Relaxed crystal structures

Ta3V (Pm-3n), relaxed in r2SCAN:
{"group": "Pm-3n", "cell": {"a": 5.182}, "sites": [["V", "2a", 0, 0, 0], ["Ta", "6c", 0.25, 0, 0.5]]}

Ta3V (Cmmm), relaxed in r2SCAN:
{"group": "Cmmm", "cell": {"a": 14.039, "b": 14.046, "c": 10.439}, "sites": [["Ta", "2a", 0, 0, 0], ["Ta", "4g", 0.3967, 0, 0], ["Ta", "8p", 0.2984, 0.1667, 0], ["Ta", "8p", 0.0977, 0.1653, 0], ["V", "2d", 0, 0, 0.5], ["Ta", "4h", 0.3958, 0, 0.5], ["Ta", "8q", 0.2968, 0.1689, 0.5], ["V", "8q", 0.0913, 0.1599, 0.5], ["V", "4l", 0, 0.5, 0.2516], ["Ta", "8n", 0, 0.1052, 0.2578], ["Ta", "16r", 0.3304, 0.2962, 0.257], ["V", "16r", 0.3404, 0.0916, 0.2519], ["Ta", "8o", 0.1877, 0, 0.1277], ["Ta", "8o", 0.1824, 0, 0.3765], ["Ta", "8n", 0, 0.3239, 0.1268], ["Ta", "8n", 0, 0.3187, 0.3767]]}

Ta3V (Pmm2), relaxed in r2SCAN:
{"group": "Pmm2", "cell": {"a": 5.238, "b": 5.238, "c": 47.557}, "sites": [["V", "2f", 0.2617, 0.5, 0], ["Ta", "1c", 0.5, 0, 0.0156], ["V", "2g", 0, 0.2488, 0.0346], ["Ta", "1d", 0.5, 0.5, 0.0523], ["V", "2e", 0.251, 0, 0.0698], ["Ta", "1b", 0, 0.5, 0.088], ["V", "2h", 0.5, 0.2491, 0.1056], ["Ta", "1a", 0, 0, 0.1234], ["V", "2f", 0.2503, 0.5, 0.1412], ["Ta", "1c", 0.5, 0, 0.159], ["V", "2g", 0, 0.2484, 0.1767], ["Ta", "1d", 0.5, 0.5, 0.1944], ["V", "2e", 0.2489, 0, 0.2126], ["Ta", "1b", 0, 0.5, 0.23], ["V", "2h", 0.5, 0.2496, 0.2478], ["Ta", "1a", 0, 0, 0.2667], ["V", "2f", 0.236, 0.5, 0.2827], ["Ta", "1c", 0.5, 0, 0.2989], ["Ta", "2g", 0, 0.2463, 0.3286], ["Ta", "1d", 0.5, 0.5, 0.3303], ["Ta", "1c", 0.5, 0, 0.3565], ["Ta", "2f", 0.2484, 0.5, 0.3843], ["Ta", "1a", 0, 0, 0.3851], ["Ta", "1c", 0.5, 0, 0.4133], ["Ta", "2g", 0, 0.2463, 0.441], ["Ta", "1d", 0.5, 0.5, 0.4381], ["Ta", "1c", 0.5, 0, 0.4732], ["Ta", "2f", 0.2503, 0.5, 0.4893], ["Ta", "1a", 0, 0, 0.5054], ["Ta", "2h", 0.5, 0.2462, 0.5378], ["Ta", "1b", 0, 0.5, 0.5403], ["Ta", "1a", 0, 0, 0.5655], ["Ta", "2f", 0.2515, 0.5, 0.594], ["Ta", "1c", 0.5, 0, 0.594], ["Ta", "1a", 0, 0, 0.6225], ["Ta", "2h", 0.5, 0.2462, 0.6502], ["Ta", "1b", 0, 0.5, 0.6477], ["Ta", "1a", 0, 0, 0.6826], ["Ta", "2f", 0.25, 0.5, 0.6987], ["Ta", "1c", 0.5, 0, 0.7147], ["Ta", "2g", 0, 0.2462, 0.7472], ["Ta", "1d", 0.5, 0.5, 0.7496], ["Ta", "1c", 0.5, 0, 0.7748], ["Ta", "2f", 0.2484, 0.5, 0.8033], ["Ta", "1a", 0, 0, 0.8033], ["Ta", "1c", 0.5, 0, 0.8318], ["Ta", "2g", 0, 0.2464, 0.8595], ["Ta", "1d", 0.5, 0.5, 0.857], ["Ta", "1c", 0.5, 0, 0.8918], ["Ta", "2f", 0.2483, 0.5, 0.9079], ["Ta", "1a", 0, 0, 0.9236], ["Ta", "2h", 0.5, 0.242, 0.9552], ["V", "1b", 0, 0.5, 0.9562], ["Ta", "1a", 0, 0, 0.9834]]}

Ta3V (Pm), relaxed in r2SCAN:
{"group": "Pm", "cell": {"a": 10.021, "b": 5.208, "c": 18.602, "beta": 98.55}, "sites": [["V", "1a", 0, 0, 0], ["V", "1a", 0.2349, 0, 0.9586], ["V", "1a", 0.7648, 0, 0.0408], ["Ta", "1b", 0.075, 0.5, 0.9345], ["Ta", "1b", 0.9257, 0.5, 0.0656], ["Ta", "1b", 0.3682, 0.5, 0.9806], ["Ta", "1b", 0.6311, 0.5, 0.0169], ["Ta", "1a", 0.4743, 0, 0.071], ["Ta", "1a", 0.527, 0, 0.926], ["V", "2c", 0.1953, 0.2534, 0.0687], ["V", "2c", 0.8027, 0.2491, 0.9318], ["V", "2c", 0.7241, 0.2515, 0.1464], ["V", "2c", 0.2797, 0.2448, 0.8523], ["V", "1b", 0.9258, 0.5, 0.2172], ["Ta", "1b", 0.076, 0.5, 0.7755], ["V", "1b", 0.1598, 0.5, 0.1812], ["Ta", "1b", 0.8334, 0.5, 0.8128], ["V", "1b", 0.6768, 0.5, 0.2581], ["Ta", "1b", 0.3269, 0.5, 0.7316], ["Ta", "1a", 1.0021, 0, 0.156], ["Ta", "1a", -0.0015, 0, 0.8418], ["Ta", "1a", 0.8369, 0, 0.2767], ["Ta", "1a", 0.1626, 0, 0.7141], ["Ta", "1a", 0.5581, 0, 0.2333], ["Ta", "1a", 0.4429, 0, 0.7617], ["Ta", "1a", 0.2911, 0, 0.1947], ["Ta", "1a", 0.7064, 0, 0.8003], ["Ta", "1b", 0.4473, 0.5, 0.1405], ["Ta", "1b", 0.5557, 0.5, 0.8547], ["Ta", "1b", 0.4073, 0.5, 0.2825], ["Ta", "1b", 0.5935, 0.5, 0.7067], ["Ta", "2c", 0.1299, 0.2495, 0.3123], ["Ta", "2c", 0.8657, 0.2486, 0.6744], ["Ta", "2c", 0.6534, 0.2509, 0.3922], ["Ta", "2c", 0.3438, 0.2505, 0.5933], ["Ta", "1b", 0.8957, 0.5, 0.3579], ["Ta", "1b", 0.0995, 0.5, 0.6271], ["Ta", "1a", 0.3931, 0, 0.346], ["Ta", "1a", 0.6033, 0, 0.6442], ["Ta", "1a", 0.4996, 0, 0.4941], ["Ta", "1a", 0.228, 0, 0.454], ["Ta", "1a", 0.769, 0, 0.5338], ["Ta", "1b", 0.3795, 0.5, 0.4332], ["Ta", "1b", 0.6187, 0.5, 0.555], ["Ta", "1b", 0.1216, 0.5, 0.4735], ["Ta", "1b", 0.8739, 0.5, 0.5122], ["Ta", "1a", 0.9431, 0, 0.4226], ["Ta", "1a", 0.0538, 0, 0.5653]]}

Ta3V (Pm), relaxed in r2SCAN:
{"group": "Pm", "cell": {"a": 10.025, "b": 5.222, "c": 18.344, "beta": 89.96}, "sites": [["V", "1a", 0, 0, 0], ["V", "1a", 0.2482, 0, 0.96], ["V", "1a", 0.7497, 0, 0.0408], ["Ta", "1b", 0.0932, 0.5, 0.9339], ["Ta", "1b", 0.9051, 0.5, 0.0662], ["Ta", "1b", 0.3738, 0.5, 0.9833], ["Ta", "1b", 0.6243, 0.5, 0.0177], ["Ta", "1a", 0.4482, 0, 0.072], ["Ta", "1a", 0.5494, 0, 0.9302], ["V", "2c", 0.1784, 0.2577, 0.0686], ["V", "2c", 0.8222, 0.2622, 0.9333], ["V", "2c", 0.6786, 0.259, 0.1465], ["V", "2c", 0.3171, 0.2634, 0.8541], ["V", "1a", 0.4969, 0, 0.2168], ["Ta", "1a", 0.4999, 0, 0.7777], ["V", "1a", 0.2511, 0, 0.1817], ["Ta", "1a", 0.7544, 0, 0.8146], ["V", "1a", 0.7566, 0, 0.259], ["Ta", "1a", 0.2376, 0, 0.7327], ["Ta", "1b", 0.4017, 0.5, 0.1533], ["Ta", "1b", 0.5968, 0.5, 0.8464], ["Ta", "1b", 0.601, 0.5, 0.2769], ["Ta", "1b", 0.3973, 0.5, 0.7159], ["Ta", "1b", 0.8678, 0.5, 0.2353], ["Ta", "1b", 0.1303, 0.5, 0.7625], ["Ta", "1b", 0.1245, 0.5, 0.1957], ["Ta", "1b", 0.8772, 0.5, 0.8014], ["Ta", "1a", 0.9528, 0, 0.1454], ["Ta", "1a", 0.0438, 0, 0.853], ["Ta", "1a", 0.0333, 0, 0.2845], ["Ta", "1a", 0.964, 0, 0.7073], ["Ta", "2c", 0.3197, 0.2513, 0.3121], ["Ta", "2c", 0.6821, 0.2517, 0.6766], ["Ta", "2c", 0.8172, 0.2492, 0.3934], ["Ta", "2c", 0.1829, 0.2497, 0.5945], ["Ta", "1a", 0.5658, 0, 0.3584], ["Ta", "1a", 0.4363, 0, 0.6284], ["Ta", "1b", 0.0655, 0.5, 0.3474], ["Ta", "1b", 0.9366, 0.5, 0.6454], ["Ta", "1b", -0.0006, 0.5, 0.4953], ["Ta", "1b", 0.2605, 0.5, 0.4548], ["Ta", "1b", 0.7405, 0.5, 0.5352], ["Ta", "1a", 0.1033, 0, 0.4345], ["Ta", "1a", 0.8964, 0, 0.5559], ["Ta", "1a", 0.372, 0, 0.4743], ["Ta", "1a", 0.6297, 0, 0.5133], ["Ta", "1b", 0.5359, 0.5, 0.4234], ["Ta", "1b", 0.4649, 0.5, 0.5666]]}

Ta3V (R-3m), relaxed in r2SCAN:
{"group": "R-3m", "cell": {"a": 5.223, "c": 131.252}, "sites": [["V", "3a", 0, 0, 0], ["Ta", "6c", 0, 0, 0.6703], ["V", "18h", 0.5035, 0.4965, 0.6815], ["Ta", "6c", 0, 0, 0.6928], ["V", "6c", 0, 0, 0.0299], ["Ta", "6c", 0, 0, 0.3667], ["V", "18h", 0.4983, 0.5017, 0.3782], ["Ta", "6c", 0, 0, 0.3876], ["Ta", "6c", 0, 0, 0.0637], ["Ta", "6c", 0, 0, 0.7303], ["Ta", "6c", 0, 0, 0.4069], ["Ta", "18h", 0.4999, 0.5001, 0.4177], ["Ta", "6c", 0, 0, 0.4285], ["Ta", "6c", 0, 0, 0.1049], ["Ta", "6c", 0, 0, 0.7716], ["Ta", "6c", 0, 0, 0.448], ["Ta", "18h", 0.5, 0.5, 0.4588], ["Ta", "6c", 0, 0, 0.4696], ["Ta", "6c", 0, 0, 0.146], ["Ta", "6c", 0, 0, 0.8127], ["Ta", "6c", 0, 0, 0.4892], ["Ta", "9d", 0.5, 0, 0.5]]}

Ta3V (Pm), no spin, relaxed in r2SCAN:
{"group": "Pm", "cell": {"a": 10.005, "b": 5.21, "c": 18.618, "beta": 98.46}, "sites": [["V", "1a", 0, 0, 0], ["V", "1a", 0.2333, 0, 0.9587], ["V", "1a", 0.7649, 0, 0.0407], ["Ta", "1b", 0.0748, 0.5, 0.9337], ["Ta", "1b", 0.9257, 0.5, 0.0662], ["Ta", "1b", 0.3669, 0.5, 0.9809], ["Ta", "1b", 0.6303, 0.5, 0.0173], ["Ta", "1a", 0.4728, 0, 0.0714], ["Ta", "1a", 0.5247, 0, 0.9267], ["V", "2c", 0.1939, 0.2533, 0.0691], ["V", "2c", 0.8032, 0.2494, 0.9323], ["V", "2c", 0.725, 0.2487, 0.1453], ["V", "2c", 0.274, 0.2477, 0.8525], ["V", "1b", 0.9267, 0.5, 0.219], ["V", "1b", 0.0771, 0.5, 0.777], ["V", "1b", 0.1575, 0.5, 0.1817], ["Ta", "1b", 0.8396, 0.5, 0.8145], ["Ta", "1b", 0.6737, 0.5, 0.2622], ["Ta", "1b", 0.3241, 0.5, 0.7347], ["Ta", "1a", 1.0014, 0, 0.1569], ["Ta", "1a", -0.0009, 0, 0.8417], ["Ta", "1a", 0.8387, 0, 0.2789], ["Ta", "1a", 0.1604, 0, 0.7176], ["Ta", "1a", 0.5562, 0, 0.2328], ["Ta", "1a", 0.4416, 0, 0.7639], ["Ta", "1a", 0.2894, 0, 0.1961], ["Ta", "1a", 0.7069, 0, 0.8021], ["Ta", "1b", 0.4422, 0.5, 0.1408], ["Ta", "1b", 0.5544, 0.5, 0.8564], ["Ta", "1b", 0.399, 0.5, 0.2843], ["Ta", "1b", 0.5944, 0.5, 0.71], ["Ta", "2c", 0.1312, 0.2491, 0.314], ["Ta", "2c", 0.8692, 0.2485, 0.6793], ["Ta", "2c", 0.6563, 0.2504, 0.3995], ["Ta", "2c", 0.3435, 0.2504, 0.5966], ["Ta", "1b", 0.9015, 0.5, 0.3632], ["Ta", "1b", 0.0996, 0.5, 0.6324], ["Ta", "1a", 0.3967, 0, 0.3486], ["Ta", "1a", 0.6037, 0, 0.6478], ["Ta", "1a", 0.4994, 0, 0.498], ["Ta", "1a", 0.228, 0, 0.4562], ["Ta", "1a", 0.7705, 0, 0.539], ["Ta", "1b", 0.3798, 0.5, 0.4365], ["Ta", "1b", 0.6193, 0.5, 0.5587], ["Ta", "1b", 0.1241, 0.5, 0.4784], ["Ta", "1b", 0.8763, 0.5, 0.5172], ["Ta", "1a", 0.9436, 0, 0.4266], ["Ta", "1a", 0.0556, 0, 0.569]]}

Ta3V (P21/m), no spin, relaxed in r2SCAN:
{"group": "P2_1/m", "cell": {"a": 9.951, "b": 5.213, "c": 18.512, "beta": 90.16}, "sites": [["V", "2e", 0.0662, 0.25, 0.1101], ["V", "2e", 0.428, 0.25, 0.6142], ["Ta", "2e", 0.1288, 0.25, 0.2575], ["Ta", "2e", 0.3703, 0.25, 0.7607], ["Ta", "2e", 0.3283, 0.25, 0.1546], ["Ta", "2e", 0.1702, 0.25, 0.659], ["Ta", "2e", 0.6118, 0.25, 0.1755], ["Ta", "2e", 0.8913, 0.25, 0.68], ["Ta", "2e", 0.6703, 0.25, 0.3248], ["Ta", "2e", 0.8308, 0.25, 0.8286], ["Ta", "2e", 0.4755, 0.25, 0.4524], ["Ta", "2e", 0.0247, 0.25, 0.9536], ["Ta", "2e", 0.1933, 0.25, 0.4113], ["Ta", "2e", 0.3041, 0.25, 0.9118], ["V", "2e", 0.8263, 0.25, 0.0719], ["Ta", "2e", 0.6745, 0.25, 0.5741], ["Ta", "2e", 0.9381, 0.25, 0.3717], ["Ta", "2e", 0.562, 0.25, 0.8739], ["Ta", "2e", 0.526, 0.25, 0.034], ["Ta", "2e", 0.9744, 0.25, 0.5353], ["V", "4f", 0.2528, 1.0002, 0.541], ["V", "4f", 0.2441, 0.9965, 0.0371], ["Ta", "4f", 0.389, 0.0009, 0.2914], ["Ta", "4f", 0.1119, 0.0003, 0.7972]]}

Ta3V (C2/m), relaxed in r2SCAN:
{"group": "C2/m", "cell": {"a": 28.382, "b": 5.226, "c": 15.084, "beta": 101.19}, "sites": [["V", "4e", 0.25, 0.25, 0], ["V", "8j", 0.2165, 0.2483, 0.325], ["V", "4i", 0.2143, 0.5, 0.7102], ["V", "4i", 0.1999, 0.5, 0.871], ["V", "4i", 0.1823, 0.5, 0.0435], ["V", "4i", 0.1648, 0.5, 0.1962], ["V", "4i", 0.1461, 0.5, 0.3655], ["Ta", "4i", 0.2353, 0, 0.8141], ["Ta", "4i", 0.2022, 0, 0.1412], ["Ta", "4i", 0.1632, 0, 0.9379], ["Ta", "4i", 0.1284, 0, 0.2583], ["Ta", "4i", 0.1989, 0, 0.6213], ["Ta", "4i", 0.1645, 0, 0.4432], ["Ta", "4i", 0.2285, 0.5, 0.5117], ["Ta", "4i", 0.1391, 0.5, 0.5493], ["Ta", "8j", 0.0958, 0.2472, 0.0649], ["Ta", "8j", 0.0601, 0.2508, 0.3898], ["Ta", "8j", 0.1308, 0.249, 0.739], ["Ta", "4i", 0.1093, 0.5, 0.8982], ["Ta", "4i", 0.074, 0.5, 0.2257], ["Ta", "4i", 0.0983, 0, 0.5631], ["Ta", "2a", 0, 0, 0], ["Ta", "2c", 0, 0, 0.5], ["Ta", "4i", 0.965, 0, 0.3173], ["Ta", "4i", 0.0431, 0.5, 0.5771], ["Ta", "4i", 0.9912, 0.5, 0.0812], ["Ta", "4i", 0.974, 0.5, 0.2478], ["Ta", "4i", 0.9344, 0, 0.127], ["Ta", "4i", 0.0304, 0, 0.1931]]}

Ta3V (Pmm2), relaxed in r2SCAN:
{"group": "Pmm2", "cell": {"a": 5.21, "b": 5.218, "c": 22.749}, "sites": [["V", "2f", 0.257, 0.5, 0], ["Ta", "1c", 0.5, 0, 0.0351], ["V", "2g", 0, 0.2519, 0.0755], ["Ta", "1d", 0.5, 0.5, 0.1116], ["V", "2e", 0.2512, 0, 0.1485], ["Ta", "1b", 0, 0.5, 0.1889], ["V", "2h", 0.5, 0.2608, 0.2226], ["Ta", "1a", 0, 0, 0.257], ["Ta", "2f", 0.2471, 0.5, 0.3175], ["Ta", "1c", 0.5, 0, 0.3254], ["Ta", "1a", 0, 0, 0.378], ["Ta", "2h", 0.5, 0.25, 0.4408], ["Ta", "1b", 0, 0.5, 0.4343], ["Ta", "1a", 0, 0, 0.4963], ["Ta", "2f", 0.2486, 0.5, 0.5536], ["Ta", "1c", 0.5, 0, 0.558], ["Ta", "1a", 0, 0, 0.6144], ["Ta", "2h", 0.5, 0.2487, 0.6749], ["Ta", "1b", 0, 0.5, 0.6714], ["Ta", "1a", 0, 0, 0.7325], ["Ta", "2f", 0.2493, 0.5, 0.7896], ["Ta", "1c", 0.5, 0, 0.7927], ["Ta", "1a", 0, 0, 0.8504], ["Ta", "2h", 0.5, 0.2485, 0.9073], ["V", "1b", 0, 0.5, 0.902], ["Ta", "1a", 0, 0, 0.968]]}

Ta3V (Pnnm), relaxed in r2SCAN:
{"group": "Pnnm", "cell": {"a": 7.261, "b": 25.653, "c": 5.18}, "sites": [["Ta", "2a", 0, 0, 0], ["Ta", "4g", 0.1215, 0.2982, 0], ["Ta", "4g", 0.1181, 0.6113, 0], ["Ta", "4g", 0.1173, 0.7982, 0], ["Ta", "4g", 0.1239, 0.1118, 0], ["Ta", "4g", 0.3709, 0.5371, 0], ["Ta", "4g", 0.379, 0.0377, 0], ["Ta", "4g", 0.4839, 0.3532, 0], ["Ta", "4g", 0.4801, 0.8521, 0], ["Ta", "8h", 0.2465, 0.4308, 0.2487], ["V", "2c", 0, 0.5, 0], ["V", "4g", 0.5018, 0.2503, 0], ["V", "8h", 0.252, 0.2045, 0.2502]]}
